Relaxed crystal structures

ZnTaO3 (P-1), relaxed in r2SCAN+rVV10:
{"group": "P-1", "cell": {"a": 3.833, "b": 3.884, "c": 9.333, "alpha": 89.58, "beta": 78.12, "gamma": 87.32}, "sites": [["Zn", "2i", 0.2223, 0.2858, 0.0046], ["Ta", "2i", 0.3246, 0.9682, 0.3517], ["O", "2i", 0.2028, 0.0053, 0.5928], ["O", "2i", 0.3275, 0.4874, 0.354], ["O", "2i", 0.4245, 0.9914, 0.1443]]}
